Relaxed structures from a DFT study of an interstitial N2 molecule in amorphous In-Ga oxide (In:Ga = 1:5)

They can include metastable forms and reference structures, such as a clean host or a free molecule. Learned potentials proposed many of the starting structures, and made any amorphous part.

A periodic cell (Ga60In12N2O108), relaxed in r2SCAN:
182
Lattice="13.0567 0 0 0 13.0567 0 0 0 13.0567" pbc="T T T"
O 5.122 10.64 0.048
O 12.48 10.232 0.185
O 12.582 2.451 0.284
Ga 9.606 5.319 0.409
In 1.02 11.546 0.443
O 1.721 0.483 0.609
O 6.045 5.545 0.587
In 7.099 10.393 0.603
O 4.532 0.43 0.845
Ga 6.237 1.31 0.783
Ga 12.168 4.145 0.859
O 12.823 7.399 0.925
O 9.822 8.665 0.954
Ga 2.316 4.009 1.194
O 3.337 5.484 1.234
O 11.005 13.036 1.409
Ga 2.966 8.724 1.54
Ga 9.629 11.739 1.523
O 0.647 4.79 1.572
N 9.662 2.158 1.657
Ga 3.016 1.034 1.759
O 4.529 7.808 1.841
O 2.242 10.346 1.78
O 10.717 4.635 1.896
O 8.6 6.177 1.853
In 11.652 9.156 1.853
O 7.879 11.978 2.122
O 7.272 9.041 2.239
O 3.04 2.756 2.326
Ga 6.777 5.507 2.263
Ga 8.783 7.963 2.342
N 9.105 1.613 2.423
Ga 0.495 6.551 2.379
O 6.515 1.52 2.559
O 2.043 7.528 2.631
O 0.303 11.798 2.649
O 10.687 10.864 2.714
O 7.676 4.012 2.941
Ga 3.416 6.304 2.907
Ga 5.774 8.329 3.1
Ga 11.75 12.514 3.131
Ga 1.145 10.307 3.304
O 5.166 4.567 3.372
O 12.99 8.89 3.421
Ga 7.12 12.978 3.431
O 2.668 0.312 3.461
In 9.56 4.603 3.596
O 6.604 6.753 3.643
O 10.068 8.016 3.626
O 12.625 1.27 3.653
O 2.339 4.938 3.694
O 5.485 12.19 3.743
Ga 6.293 3.027 3.753
O 12.956 6.182 4.08
Ga 3.454 3.507 4.202
O 4.819 9.396 4.202
Ga 4.273 0.368 4.402
Ga 1.246 1.123 4.4
O 4.746 2.115 4.517
O 4.047 6.981 4.517
O 10.723 12.961 4.638
O 9.785 2.722 4.681
O 2.219 10.205 4.714
Ga 0.856 4.556 4.815
Ga 11.431 1.912 4.944
O 7.681 0.626 5.045
O 1.817 2.782 4.965
Ga 5.36 5.734 4.96
O 12.185 3.809 5.063
Ga 12.926 7.794 5.079
Ga 5.11 10.888 5.211
Ga 3.274 8.582 5.318
Ga 10.015 8.767 5.269
O 6.908 3.32 5.549
O 9.623 5.423 5.507
O 9.203 10.365 5.642
Ga 8.386 2.224 5.754
O 4.311 4.382 5.806
O 1.566 7.826 5.831
O 11.775 9.125 5.773
O 1.009 0.032 5.903
O 4.169 12.478 5.941
O 6.741 10.956 6.036
Ga 10.047 11.975 6.014
Ga 11.319 4.954 6.287
O 6.462 6.27 6.357
In 2.261 11.438 6.427
O 8.795 7.962 6.519
O 3.885 9.953 6.5
O 1.579 4.946 6.557
Ga 8.306 6.142 6.636
O 12.092 6.606 6.631
Ga 5.263 3.063 6.744
O 11.513 1.405 6.753
Ga 7.818 9.633 6.906
In 6.876 12.831 6.887
Ga 2.027 6.645 7.162
O 3.73 7.292 7.208
Ga 0.097 0.731 7.346
O 3.6 2.277 7.294
O 8.908 12.767 7.302
Ga 12.137 10.029 7.377
Ga 2.253 3.474 7.455
O 11.126 11.545 7.506
O 6.103 1.544 7.577
O 8.877 2.43 7.565
Ga 5.505 7.256 7.612
O 0.851 10.317 7.588
O 6.234 8.928 7.651
O 0.802 2.407 7.842
O 11.301 4.167 7.895
Ga 10.702 2.492 8.105
O 8.329 5.112 8.178
O 5.849 3.995 8.36
In 4.567 10.133 8.414
O 3.002 12.069 8.391
In 4.235 0.689 8.515
Ga 12.141 7.017 8.458
O 11.405 8.745 8.547
O 8.781 10.175 8.495
O 5.674 12.023 8.479
Ga 7.576 3.316 8.592
O 0.94 6.702 8.718
Ga 9.48 11.878 8.811
O 0.345 12.896 8.9
O 2.549 4.231 9.252
O 5.707 6.857 9.379
Ga 9.74 8.888 9.402
In 1.536 11.043 9.485
O 11.629 1.754 9.577
Ga 0.243 2.571 9.577
O 10.968 6.36 9.719
O 3.023 9.587 9.728
Ga 5.482 5.089 9.802
O 8.26 7.838 9.803
Ga 1.437 5.503 10.049
In 8.807 5.849 10.076
O 7.982 12.326 10.119
O 4.487 2.019 10.194
Ga 6.333 11.654 10.169
Ga 12.149 12.807 10.241
O 7.578 2.305 10.253
O 9.841 3.888 10.306
O 0.016 4.281 10.286
O 5.747 9.925 10.268
O 10.399 12.294 10.339
O 1.612 1.92 10.622
O 12.861 11.015 10.565
Ga 11.396 4.839 10.672
Ga 6.561 8.235 10.664
Ga 3.17 3.182 10.844
O 7.029 4.936 10.819
Ga 6.053 1.533 11.137
O 13.052 8.13 11.107
O 10.341 9.271 11.124
O 5.206 12.786 11.107
O 4.344 4.683 11.192
Ga 8.98 2.763 11.456
Ga 12.139 9.63 11.494
In 3.848 9.496 11.62
O 1.887 6.02 11.727
O 5.076 7.814 11.736
Ga 8.893 12.735 11.673
O 12.739 0.294 11.963
O 9.872 1.268 12.075
O 9.193 6.515 12.103
O 2.677 11.379 12.058
O 7.54 8.97 12.166
Ga 9.244 8.338 12.293
Ga 1.07 1.693 12.397
O 7.273 0.604 12.479
Ga 6.705 4.313 12.516
O 11.289 4.919 12.509
Ga 0.906 7.433 12.466
In 4.09 6.288 12.598
Ga 4.252 12.191 12.607
O 5.795 2.698 12.67
O 2.378 3.088 12.655
O 8.493 3.84 12.911
O 2.572 8.276 12.857
O 8.973 11.347 12.903
Ga 11.427 1.037 13.05

A periodic cell (Ga60In12N2O108), relaxed in HSE06:
182
Lattice="13.0567 0 0 0 13.0567 0 0 0 13.0567" pbc="T T T"
O 5.16 10.644 0.044
O 12.52 10.244 0.182
O 12.572 2.449 0.303
Ga 9.599 5.318 0.419
In 1.067 11.532 0.479
O 1.713 0.484 0.6
O 6.04 5.535 0.585
In 7.115 10.382 0.612
Ga 6.237 1.32 0.78
O 4.535 0.443 0.85
Ga 12.157 4.137 0.882
O 12.841 7.41 0.925
O 9.844 8.657 0.957
Ga 2.313 4.025 1.181
O 3.329 5.504 1.217
O 10.998 13.045 1.415
Ga 2.966 8.711 1.542
Ga 9.629 11.747 1.523
O 0.64 4.794 1.567
Ga 3.008 1.054 1.74
N 9.642 2.169 1.661
O 8.586 6.184 1.839
In 11.672 9.17 1.83
O 2.251 10.331 1.81
O 10.704 4.636 1.913
O 4.527 7.812 1.859
O 7.889 11.965 2.135
O 7.277 9.034 2.238
O 3.031 2.77 2.305
Ga 6.774 5.512 2.261
Ga 8.791 7.961 2.336
N 9.115 1.603 2.424
Ga 0.498 6.549 2.377
O 6.54 1.522 2.552
O 2.042 7.522 2.628
O 10.702 10.863 2.687
O 0.306 11.782 2.661
Ga 3.417 6.306 2.906
O 7.672 4.023 2.952
Ga 5.777 8.334 3.104
Ga 11.754 12.506 3.128
Ga 1.143 10.291 3.318
O 2.667 0.328 3.437
O 5.17 4.569 3.363
O 12.979 8.887 3.417
Ga 7.127 12.978 3.43
In 9.551 4.579 3.605
O 6.589 6.751 3.641
O 10.043 8.011 3.639
O 12.624 1.259 3.659
Ga 6.286 3.028 3.748
O 2.346 4.937 3.688
O 5.499 12.19 3.747
O 12.969 6.181 4.078
Ga 3.455 3.504 4.194
O 4.829 9.387 4.221
Ga 4.269 0.358 4.376
Ga 1.249 1.122 4.391
O 4.735 2.105 4.475
O 4.04 6.979 4.522
O 10.735 12.939 4.643
O 9.786 2.713 4.693
O 2.214 10.19 4.727
Ga 0.863 4.551 4.811
Ga 11.434 1.907 4.938
O 1.814 2.784 4.938
O 7.699 0.601 5.049
Ga 5.356 5.735 4.954
O 12.189 3.81 5.057
Ga 12.925 7.787 5.077
Ga 5.104 10.885 5.213
Ga 3.274 8.578 5.331
Ga 10.001 8.767 5.269
O 6.903 3.286 5.54
O 9.614 5.413 5.502
O 9.188 10.36 5.646
Ga 8.381 2.203 5.756
O 4.335 4.367 5.789
O 1.56 7.824 5.837
O 11.763 9.104 5.775
O 1.024 0.044 5.901
O 4.139 12.452 5.899
Ga 10.035 11.967 6.014
O 6.724 10.946 6.06
Ga 11.315 4.949 6.273
O 6.46 6.262 6.359
In 2.259 11.437 6.417
O 8.785 7.96 6.517
O 3.879 9.947 6.515
O 1.595 4.943 6.551
Ga 8.304 6.146 6.63
O 12.09 6.593 6.63
O 11.527 1.405 6.741
Ga 5.272 3.057 6.749
Ga 7.813 9.624 6.917
In 6.877 12.813 6.891
Ga 2.021 6.643 7.162
O 3.727 7.277 7.216
Ga 0.113 0.745 7.338
O 3.595 2.305 7.306
O 8.9 12.76 7.305
Ga 12.124 10.018 7.37
O 6.04 1.489 7.527
Ga 2.246 3.485 7.478
O 11.104 11.522 7.502
O 8.87 2.431 7.567
Ga 5.501 7.248 7.614
O 0.834 10.334 7.572
O 6.228 8.918 7.659
O 0.796 2.419 7.851
O 11.279 4.162 7.875
Ga 10.708 2.483 8.082
O 8.343 5.142 8.191
O 5.886 3.967 8.366
In 4.578 10.133 8.413
O 2.974 12.107 8.364
In 4.222 0.698 8.497
Ga 12.132 7.003 8.452
O 11.4 8.731 8.541
O 8.785 10.166 8.498
O 5.655 12.016 8.487
Ga 7.633 3.368 8.62
O 0.931 6.691 8.714
Ga 9.475 11.871 8.811
O 0.324 12.904 8.889
O 2.534 4.232 9.267
O 5.717 6.841 9.376
Ga 9.748 8.893 9.415
In 1.524 11.062 9.447
O 11.62 1.767 9.562
Ga 0.229 2.58 9.581
O 10.972 6.352 9.724
O 3.037 9.654 9.737
Ga 5.499 5.077 9.796
O 8.269 7.848 9.831
Ga 1.425 5.506 10.055
In 8.814 5.867 10.093
O 7.979 12.309 10.125
O 4.475 2.002 10.194
Ga 6.324 11.658 10.172
Ga 12.142 12.815 10.237
O 7.582 2.316 10.255
O 9.828 3.905 10.325
O 0.002 4.29 10.287
O 5.754 9.925 10.272
O 10.394 12.306 10.329
O 1.594 1.934 10.627
O 12.876 11.03 10.557
Ga 11.387 4.843 10.695
Ga 6.564 8.243 10.679
Ga 3.166 3.175 10.841
O 7.041 4.934 10.818
Ga 6.052 1.54 11.133
O 0.007 8.148 11.116
O 10.36 9.271 11.132
O 5.223 12.793 11.126
O 4.347 4.68 11.175
Ga 8.977 2.764 11.464
Ga 12.161 9.649 11.492
In 3.851 9.509 11.624
O 1.894 6.041 11.717
O 5.06 7.816 11.723
Ga 8.885 12.74 11.672
O 12.721 0.327 11.943
O 9.868 1.269 12.08
O 9.217 6.518 12.107
O 2.711 11.372 12.115
O 7.549 8.955 12.187
Ga 9.259 8.338 12.297
Ga 1.056 1.697 12.397
O 7.278 0.625 12.478
Ga 6.707 4.314 12.514
O 11.282 4.905 12.529
Ga 0.919 7.449 12.466
O 2.368 3.094 12.649
In 4.095 6.277 12.578
Ga 4.284 12.191 12.626
O 5.8 2.701 12.663
O 8.489 3.845 12.912
O 2.577 8.296 12.855
O 8.962 11.36 12.909
Ga 11.423 1.035 13.051
